Relaxed structures: In0.25Al0.1875Ga0.5625As/In0.1875Al0.25Ga0.5625As0.75Sb0.25 on GaAs(001)

Each layer is strained to the substrate's lattice, and an alloy is one quasirandom cell.

Bulk In0.1875Al0.25Ga0.5625As0.75Sb0.25, strained in its (001) plane (4 Al, 12 As, 9 Ga, 3 In and 4 Sb atoms), relaxed in r2SCAN+rVV10:
32
Lattice="7.9917 0 0 0 7.9917 0 0 0 12.0672" pbc="T T T"
Ga 0.099 3.864 0.744
Ga 3.936 3.96 0.67
Al 3.992 0.049 0.758
In 7.989 0.12 0.843
As 2.044 3.93 2.214
Sb 5.984 3.944 2.23
As 2.112 0.046 2.331
As 5.87 0.103 2.329
Ga 2.042 5.953 3.61
Al 5.959 6.096 3.669
Ga 2.046 2.02 3.802
Ga 5.956 1.969 3.888
As 0.009 2.052 5.211
Sb 0.02 5.918 5.215
As 3.994 1.994 5.311
Sb 3.982 5.996 5.333
Ga 3.993 0.117 6.845
Ga 4.007 3.877 6.821
Ga 7.97 3.888 6.824
In 7.975 0.08 6.88
As 2.011 3.852 8.209
As 2.102 0.142 8.328
As 5.961 3.943 8.296
As 5.87 0.032 8.416
In 2.12 5.968 9.701
Al 5.851 5.952 9.735
Ga 2.032 2.023 9.825
Al 5.959 2.025 9.839
As 0.016 2.059 11.193
As 3.981 1.996 11.303
Sb 7.92 5.923 11.293
As 4.069 6.009 11.413

A superlattice of the two layers (11 Al, 41 As, 26 Ga, 11 In and 7 Sb atoms), relaxed in r2SCAN:
96
Lattice="7.9917 0 0 0 7.9917 0 0 0 35.7053" pbc="T T T"
Ga 7.983 3.938 0.674
In 4 0.037 0.806
In 0.018 0.055 0.778
Ga 4.02 3.942 0.784
As 1.967 4.045 2.115
As 6.043 3.956 2.2
As 6.014 0.012 2.429
As 1.998 7.902 2.391
Ga 1.967 5.9 3.72
Al 6.023 5.926 3.697
Al 6.029 2.041 3.752
In 1.969 2.059 3.776
As 4.001 5.862 5.077
As 4.102 2.1 5.202
As 7.984 5.955 5.188
As 7.893 1.993 5.311
In 4.009 7.947 6.636
Ga 4.01 4.013 6.651
Ga 7.979 4.004 6.663
Ga 7.982 7.946 6.667
As 1.999 3.995 8.049
As 5.992 4 8.065
As 1.913 7.981 8.17
As 6.084 7.971 8.19
Ga 1.977 2.039 9.527
Al 6.011 2.038 9.519
Ga 1.976 5.944 9.526
Ga 6.01 5.937 9.514
As 4.001 2.079 10.909
As 4.01 5.913 10.885
As 7.972 5.882 10.934
As 7.982 2.11 10.959
Ga 4.009 4.015 12.395
In 4.036 7.977 12.44
In 7.946 7.976 12.442
Ga 7.972 4.015 12.478
As 2.026 4.089 13.817
As 5.956 4.003 13.91
As 1.996 7.88 13.982
As 5.991 0.001 14.14
In 2.018 2.028 15.378
Al 5.964 2.06 15.426
Ga 2.018 5.948 15.406
Al 5.966 5.937 15.442
As 0.016 5.89 16.802
As 4.066 1.984 16.945
As 7.912 2.098 16.858
As 3.974 5.997 16.9
Ga 0.078 3.998 18.323
Ga 3.925 3.989 18.294
Al 3.991 0.005 18.378
In 7.982 7.986 18.357
As 2.018 3.955 19.8
Sb 5.98 4.024 19.826
As 2.081 0.031 19.896
As 5.894 0.06 19.899
Ga 2.047 5.96 21.199
Al 5.955 6.122 21.311
Ga 2.015 2.019 21.355
Ga 5.975 1.979 21.404
As 3.998 1.996 22.83
As 7.988 2.053 22.775
Sb 0.034 5.922 22.808
Sb 3.966 6.004 22.931
Ga 3.991 0.141 24.397
Ga 4.005 3.861 24.372
Ga 7.968 3.886 24.39
In 7.974 0.089 24.451
As 2.015 3.856 25.766
As 2.108 0.157 25.88
As 5.957 3.945 25.851
As 5.863 0.04 25.967
In 2.126 5.98 27.25
Al 5.847 5.96 27.28
Ga 2.039 2.031 27.371
Al 5.958 2.028 27.383
As 0.019 2.045 28.718
As 3.985 2.003 28.842
Sb 7.918 5.938 28.833
As 4.075 6.016 28.963
Ga 0.103 3.852 30.311
Ga 3.943 3.958 30.277
Al 3.997 0.065 30.362
In 0 0.133 30.461
As 2.031 3.931 31.787
Sb 6.008 3.933 31.811
As 2.124 0.064 31.937
As 5.865 0.157 31.937
Ga 2.032 5.948 33.173
Al 5.983 6.11 33.19
Ga 2.048 2.048 33.4
Ga 5.955 2.008 33.534
As 0.035 2.054 34.841
Sb 0.008 5.947 34.76
Sb 4.015 5.904 34.821
As 3.968 2.079 34.937
